Relaxed crystal structures

Mn2Co (Imma), relaxed in r2SCAN:
{"group": "Imma", "cell": {"a": 3.109, "b": 4.005, "c": 24.131}, "sites": [["Mn", "4e", 0, 0.25, 0.0382], ["Mn", "4e", 0, 0.25, 0.209], ["Mn", "4e", 0, 0.25, 0.3759], ["Mn", "4e", 0, 0.25, 0.874], ["Co", "4e", 0, 0.25, 0.5435], ["Co", "4e", 0, 0.25, 0.7084]]}
